Relaxed structures: amorphous Zn62In27Sn11 oxide

A learned potential made each cell by melting and quenching, and DFT then relaxed it at 0 K.

A cell of the glass, with its volume free (In12O56Sn5Zn28), relaxed in r2SCAN+rVV10:
101
Lattice="10.7768 0 0 0 10.7768 0 0 0 10.7768" pbc="T T T"
O 8.747 4.41 0.15
O 3.701 8.629 0.42
O 6.537 8.634 0.371
Zn 8.403 8.147 0.486
O 6.262 3.107 0.72
Zn 10.501 5.128 0.814
Zn 3.082 10.474 0.804
Sn 7.01 5.012 1.032
O 7.267 0.668 1.05
O 0.803 7.259 1.167
O 9.652 9.525 1.228
O 3.161 5.169 1.641
O 8.401 6.599 1.706
O 1.441 2.581 1.839
Sn 5.146 8.319 1.785
Sn 5.612 1.474 1.895
O 5.62 6.267 1.889
Zn 0.57 9.111 2.14
Zn 8.666 0.156 2.277
O 4.67 10.452 2.28
O 1.926 10.42 2.555
O 0.118 5.101 2.737
In 1.943 6.414 2.784
Zn 9.967 6.816 2.903
Zn 0.026 3.198 3.029
O 7.065 4.398 3.027
O 4.314 2.613 3.081
In 4.552 4.728 3.106
Zn 2.296 1.644 3.195
O 9.319 1.96 3.244
O 3.654 7.821 3.23
O 6.547 8.572 3.221
In 7.099 6.608 3.518
O 0.623 7.959 3.796
O 6.417 1.212 3.929
In 3.426 9.783 3.92
O 8.777 10.159 4.046
In 7.832 2.928 4.385
O 2.94 5.478 4.405
O 8.851 6.879 4.544
Zn 6.732 10.011 4.57
Zn 9.938 0.831 4.741
O 5.578 5.871 4.692
O 1.03 2.583 4.764
O 3.076 0.798 4.875
Zn 9.113 8.713 5.188
In 4.819 1.946 5.295
Zn 1.922 4.215 5.386
In 4.104 7.137 5.386
O 4.958 9.311 5.354
O 9.302 4.133 5.507
Zn 0.978 8.76 5.579
O 6.352 3.289 5.887
O 0.434 10.685 5.898
O 8.619 1.541 6.216
Sn 9.45 5.958 6.233
Sn 1.751 1.452 6.392
O 3.257 2.971 6.382
Zn 6.129 5.097 6.423
O 2.658 8.253 6.361
O 7.75 9.349 6.483
O 10.299 7.772 6.585
O 1.77 5.24 7.044
O 7.586 6.235 7.065
Zn 4.453 9.918 7.122
Zn 9.55 3.036 7.173
O 5.244 1.056 7.291
O 4.63 5.977 7.277
Zn 6.861 2.065 7.49
In 8.9 10.74 7.514
O 2.799 0.263 7.73
O 0.536 2.399 7.762
Zn 3.528 4.408 7.783
Zn 2.293 6.941 7.813
Zn 7.203 8.07 7.828
O 9.99 5.288 8.042
Zn 0.851 4.295 8.43
O 7.986 3.287 8.483
O 5.458 8.762 8.472
Zn 10.268 7.98 8.624
Zn 1.553 10.015 8.726
O 10.306 10.007 8.73
Zn 4.008 1.539 8.851
O 7.522 0.621 8.999
In 8.163 5.382 9.039
O 1.352 8.123 9.023
Zn 5.005 6.884 9.179
O 3.156 3.188 9.33
O 8.549 7.577 9.336
O 3.224 6.207 9.515
O 6.346 5.68 9.99
In 6.098 10.228 9.977
O 0.946 4.379 10.334
O 1.594 0.244 10.439
In 8.019 2.266 10.422
O 4.631 0.808 10.632
In 1.154 2.292 10.606
Zn 10.328 10.605 10.576
O 9.937 1.683 10.735
Zn 3.009 4.608 10.664
Zn 2.234 7.474 10.658

A cell of the glass, with its volume free (In12O55Sn5Zn27), relaxed in r2SCAN+rVV10:
99
Lattice="10.6785 0 0 0 10.6785 0 0 0 10.6785" pbc="T T T"
Zn 4.017 2.402 0.039
O 2.291 3.52 0.112
In 3.532 5.286 0.108
O 1.03 0.612 0.157
In 6.702 5.572 0.221
In 1.769 8.059 0.175
Sn 5.168 8.618 0.351
O 8.937 9.633 0.382
Zn 9.481 3.515 0.503
O 5.113 4.311 0.946
O 8.787 1.695 0.989
O 2.636 6.626 1.403
Zn 2.435 10.577 1.413
Sn 10.227 0.224 1.465
O 7.989 4.482 1.534
O 6.368 9.989 1.491
O 6.349 7.231 1.577
O 3.554 1.382 1.706
O 0.919 9.236 1.736
O 0.141 4.375 1.819
O 3.812 9.152 1.79
Zn 1.914 2.685 1.895
In 7.945 8.556 2.15
Zn 7.509 2.536 2.27
Zn 5.063 0.373 2.537
O 9.506 7.081 2.52
O 0.69 1.387 2.701
Zn 1.659 5.332 2.661
Zn 4.914 3.752 2.824
Sn 9.349 5.099 2.937
O 3.008 3.964 3.017
Zn 3.233 7.8 3.021
O 9.211 10.055 3.05
O 5.914 2.105 3.225
Zn 6 6.588 3.453
In 0.254 8.363 3.539
O 8.855 3.083 3.645
O 1.628 6.818 3.888
O 6.171 4.755 4.117
O 7.169 8.031 4.101
Zn 10.616 2.191 4.285
O 4.447 7.322 4.443
O 4.759 10.436 4.449
O 0.67 3.956 4.628
O 1.74 9.498 4.609
Zn 2.827 0.273 4.701
O 8.753 5.402 4.814
Zn 2.586 3.757 4.924
In 8.627 10.395 5.042
Sn 7.664 3.563 5.216
O 9.885 8.615 5.338
Zn 5.521 8.795 5.328
In 5.387 1.519 5.412
O 7.537 1.454 5.474
O 3.215 1.972 5.504
Zn 2.765 6.868 5.503
O 10.309 0.852 5.703
In 8.311 7.298 5.781
O 3.54 5.121 6.003
Zn 5.424 5.305 5.97
Zn 10.528 4.725 6.153
O 7.378 9.256 6.339
O 5.999 3.382 6.407
In 0.784 9.446 6.536
O 8.883 3.61 6.878
O 6.902 6.159 6.946
O 1.865 7.678 6.992
O 9.692 6.324 7.177
O 4.883 8.365 7.245
O 5.279 0.74 7.411
Zn 2.612 1.841 7.425
In 9.567 1.613 7.532
O 1.154 4.59 7.576
O 2.326 10.56 7.585
Zn 3.085 4.565 7.788
Zn 6.895 10.35 7.772
Zn 4.117 10.034 8.103
O 10.098 9.967 8.149
Zn 0.8 6.446 8.174
Zn 3.44 7.575 8.238
O 0.781 1.986 8.277
Sn 8.452 5.203 8.312
Zn 6.317 7.511 8.388
In 5.981 2.56 8.457
O 3.84 2.958 8.544
O 7.837 1.213 8.595
Zn 0.98 0.149 9.046
O 2.718 6.039 9.086
O 6.905 4.307 9.199
Zn 0.97 3.629 9.319
Zn 9.328 8.504 9.436
O 9.789 4.244 9.505
O 7.992 6.893 9.459
O 6.36 9.376 9.495
O 0.283 7.554 9.648
O 3.438 9.013 9.817
O 5.144 6.825 9.982
O 5.737 1.673 10.354
In 7.351 0.397 10.56

A cell of the glass, with its volume free (In12O56Sn5Zn28), relaxed in r2SCAN+rVV10:
101
Lattice="10.7501 0 0 0 10.7501 0 0 0 10.7501" pbc="T T T"
O 5.92 4.704 0.336
O 10.402 0.87 0.435
Zn 8.899 7.729 0.399
In 0.821 9.93 0.428
In 3.876 0.358 0.613
O 3.702 6.413 0.648
O 6.784 7.628 0.588
In 4.716 8.242 0.719
O 5.139 2.039 0.75
O 2.768 9.249 0.997
In 1.579 6.155 1.093
Zn 7.354 0.086 1.216
Zn 3.523 3.217 1.308
Sn 0.508 2.456 1.366
O 10.199 6.618 1.568
O 2.387 1.538 1.724
O 1.837 4.136 1.679
O 5.443 10.118 1.744
O 8.533 9.394 1.826
In 6.658 3.181 1.907
Zn 5.057 5.6 1.904
Zn 9.11 5.2 2.099
O 0.436 9.167 2.443
O 10.168 3.702 2.597
O 7.692 1.535 2.738
In 7.085 8.219 2.73
O 4.734 3.853 2.789
O 7.42 4.935 2.812
Zn 2.327 8.734 2.841
O 5.191 7.292 2.855
O 1.987 6.862 3.037
O 0.038 1.255 3.072
Zn 9.764 10.309 3.092
Zn 1.266 4.186 3.588
In 10.586 7.388 3.65
Zn 4.825 10.402 3.621
Zn 1.887 1.019 3.702
Zn 9.274 2.391 3.683
O 2.961 10.104 4.025
O 8.485 7.394 4.133
O 6.447 9.548 4.294
O 2.414 2.847 4.436
Zn 7.215 0.684 4.468
O 5.136 1.356 4.591
O 0.481 5.483 4.7
Zn 7.391 5.662 4.687
Zn 4.725 7.056 4.677
Sn 4.392 3.427 4.762
O 8.966 10.366 4.924
Zn 2.152 6.475 5.21
O 0.896 8.123 5.324
O 6.194 4.126 5.367
O 3.795 5.352 5.386
O 9.546 2.765 5.541
O 1.177 0.536 5.685
In 7.693 8.73 5.84
O 3.572 8.004 5.936
Sn 2.198 9.517 5.936
O 6.26 7.012 5.951
Zn 10.295 4.559 6.082
O 8.455 5.234 6.242
In 9.952 0.859 6.295
Zn 2.197 2.138 6.349
O 7.214 1.35 6.366
Sn 5.245 0.964 6.713
O 4.101 2.688 6.662
In 7.667 3.347 6.776
Zn 5.338 5.341 6.919
O 3.499 0.006 6.963
O 6.117 9.722 7.205
Zn 5.005 8.101 7.31
O 8.875 8.227 7.489
O 10.675 5.72 7.659
O 1.28 2.936 7.799
Zn 8.694 6.319 7.772
O 1.762 8.961 7.888
O 9.951 0.31 8.214
O 9.069 3.26 8.328
O 6.325 4.222 8.256
In 0.591 7.449 8.486
O 4.931 6.577 8.574
O 5.442 1.357 8.733
Zn 3.132 9.971 8.736
Zn 0.516 4.325 8.89
Zn 9.04 9.513 8.881
Zn 2.474 2.275 9.086
Zn 6.284 10.321 9.093
In 9.202 1.628 9.629
Zn 3.532 5.614 9.575
O 1.575 5.998 9.738
O 8.424 6.188 9.717
Sn 5.666 3.085 9.764
O 4.67 9.547 9.819
O 2.334 0.56 9.909
O 3.634 3.626 9.882
Zn 6.447 6.221 9.891
Zn 8.686 4.325 9.963
O 10.397 8.562 10.059
O 7.869 10.645 10.06
O 10.521 3.493 10.517
O 7.629 2.783 10.684

A cell of the glass, with its volume free (In12O56Sn5Zn28), relaxed in r2SCAN+rVV10:
101
Lattice="10.7936 0 0 0 10.7936 0 0 0 10.7936" pbc="T T T"
O 6.712 2.516 0.045
O 7.725 7.898 0.126
Zn 1.916 1.679 0.283
Zn 8.459 3.464 0.395
In 4.97 3.672 0.363
O 4.747 7.86 0.674
O 7.983 0.032 0.851
Zn 9.8 0.758 0.866
O 3.335 4.932 0.991
Zn 7.045 6.294 1.1
In 4.078 9.757 1.208
O 1.299 6.976 1.482
O 8.52 5.039 1.68
Sn 10.289 6.091 1.72
Zn 7.989 9.102 1.697
In 0.591 8.929 1.793
O 8.916 2.302 1.932
O 0.304 4.198 1.862
Zn 6.99 1.551 2.008
Zn 4.058 6.499 2.009
O 2.434 1.792 2.145
Zn 2.135 3.955 2.331
O 5.622 3.074 2.385
O 9.571 7.953 2.374
O 5.15 0.186 2.512
O 5.918 6.128 2.62
O 10.619 10.752 2.591
O 2.46 9.464 2.655
Sn 9.538 3.717 3.203
Zn 1.582 0.552 3.329
In 4.16 2.014 3.41
O 7.145 8.799 3.422
Zn 6.213 4.47 3.615
O 3.123 6.736 3.694
O 7.472 0.876 3.902
O 3.091 3.682 3.949
O 10.099 5.587 3.886
In 9.45 0.616 4.234
Zn 6.059 7.224 4.231
Zn 9.184 8.089 4.295
Sn 6.065 10.282 4.257
O 10.547 2.383 4.399
O 7.9 3.852 4.389
Sn 2.602 8.474 4.474
O 0.571 7.889 4.797
O 4.677 8.783 4.79
Zn 3.503 5.248 4.947
O 4.835 0.931 5.05
O 1.819 10.49 5.074
O 5.474 5.539 5.21
Zn 0.583 5.872 5.317
O 7.878 7.132 5.419
O 9.386 9.797 5.589
In 8.289 5.166 5.94
Zn 0.02 3.007 6.234
O 2.115 5.358 6.291
O 6.54 9.93 6.309
In 0.413 9.14 6.5
Zn 2.323 0.758 6.646
O 2.637 8.289 6.568
O 10.169 4.788 6.714
In 5.48 1.518 6.911
O 4.294 3.125 6.898
Zn 5.272 4.829 6.993
In 4.513 9.109 6.974
O 9.546 1.626 7.143
Zn 8.374 0.032 7.174
In 7.428 8.126 7.188
O 1.465 2.35 7.343
O 7.09 4.219 7.364
O 3.947 0.204 7.652
Zn 2.31 6.573 7.791
O 1.065 10.53 7.916
Zn 8.243 2.756 8.068
O 7.038 1.213 8.187
In 2.782 3.733 8.209
O 0.158 7.904 8.197
O 4.071 5.458 8.335
O 8.396 6.635 8.312
O 5.619 7.98 8.322
Zn 0.13 1.363 8.554
O 8.378 9.423 8.563
Zn 10.344 5.097 8.772
O 1.413 4.98 9.142
Zn 7.366 5.19 9.106
O 8.918 3.927 9.42
In 1.516 9.194 9.442
Zn 3.947 0.68 9.527
O 2.707 7.523 9.506
Sn 9.393 7.967 9.594
Zn 4.563 6.708 9.727
O 3.488 2.516 10.003
Zn 6.969 0.727 10.101
Zn 6.197 8.731 10.091
O 5.363 10.433 10.331
O 0.15 1.611 10.41
O 6.019 5.406 10.434
O 10.131 6.328 10.488
Zn 1.946 6.01 10.678
O 10.58 9.298 10.68
O 2.583 10.526 10.701

A cell of the glass, with its volume free (In12O55Sn5Zn27), relaxed in r2SCAN+rVV10:
99
Lattice="10.6613 0 0 0 10.6613 0 0 0 10.6613" pbc="T T T"
O 6.472 6.41 0.048
Zn 6.185 8.587 0.014
O 7.218 3.2 0.189
O 9.693 1.863 0.322
Zn 8.456 6.348 0.394
O 3.544 6.405 0.499
O 0.624 7.161 0.535
Zn 0.672 0.905 0.829
Zn 2.849 3.495 0.905
O 7.292 10.085 0.947
O 4.691 3.879 1.295
In 10.585 3.67 1.545
O 4.021 0.285 1.626
Zn 5.973 0.74 1.581
Sn 5.131 5.885 1.59
Zn 1.983 6.312 1.639
Zn 3.848 8.942 1.595
O 10.637 9.922 1.717
O 1.541 2.346 1.863
O 8.749 7.374 1.934
O 5.484 7.931 2.046
Zn 7.311 3.518 2.089
Zn 8.744 9.32 2.082
O 2.574 8.054 2.747
O 0.816 5.217 2.811
Zn 3.095 1.377 2.939
O 9.027 3.986 2.851
O 6.227 2.089 2.991
O 6.418 5.122 3.019
O 3.717 5.556 3.156
In 1.015 9.261 3.395
In 9.518 6.273 3.503
Zn 4.936 3.742 3.633
In 6.285 8.743 3.763
O 8.006 10.16 3.75
O 2.048 0.207 4.125
Zn 1.858 4.193 4.222
O 3.333 2.787 4.288
O 5.042 10.331 4.342
Sn 3.302 7.065 4.386
O 10.563 7.916 4.427
O 7.784 7.578 4.513
Zn 9.223 3.472 4.738
In 6.668 1.001 4.77
O 0.441 3.084 5.146
In 6.754 5.857 5.108
O 5.101 7.456 5.122
Zn 0.948 1.253 5.321
O 8.865 5.305 5.293
In 8.963 9.129 5.441
O 2.238 5.791 5.507
O 2.374 8.459 5.555
O 7.894 2.46 5.675
O 5.351 4.395 5.672
In 3.515 10.177 5.79
O 10.285 0.102 6.243
Zn 3.653 2.355 6.27
O 7.443 10.363 6.419
O 5.417 1.571 6.647
In 0.954 7.223 6.605
Zn 3.846 5.203 6.748
O 2.273 0.865 6.879
Zn 8.864 1.31 6.904
Zn 6.441 3.281 6.989
Zn 0.679 3.635 7.047
O 9.671 7.916 6.951
O 2.629 3.709 7.138
O 6.968 6.618 7.15
Zn 5.519 7.952 7.212
Zn 8.878 5.922 7.26
O 4.643 9.65 7.457
O 0.139 5.386 7.605
Sn 6.24 0.132 8.032
O 7.868 4.225 8.137
O 4.381 6.545 8.054
In 0.601 0.396 8.206
O 10.313 2.356 8.156
Zn 8.711 8.496 8.538
O 5.093 3.859 8.596
O 1.536 7.49 8.647
O 7.909 1.302 8.667
In 6.217 5.574 8.819
O 6.892 9.013 8.878
Zn 3.044 3.785 8.975
O 9.138 6.782 9.313
O 9.838 9.879 9.363
Sn 8.77 3.054 9.533
Zn 3.315 7.385 9.466
Sn 0.385 5.985 9.565
O 5.583 0.836 9.811
O 1.578 10.553 10.025
In 3.618 0.254 10.099
O 3.317 2.28 10.11
O 1.684 4.538 10.215
Zn 8.482 0.275 10.334
Zn 5.389 2.814 10.255
O 4.203 8.918 10.331
Zn 0.457 8.913 10.533
O 9.658 4.646 10.585
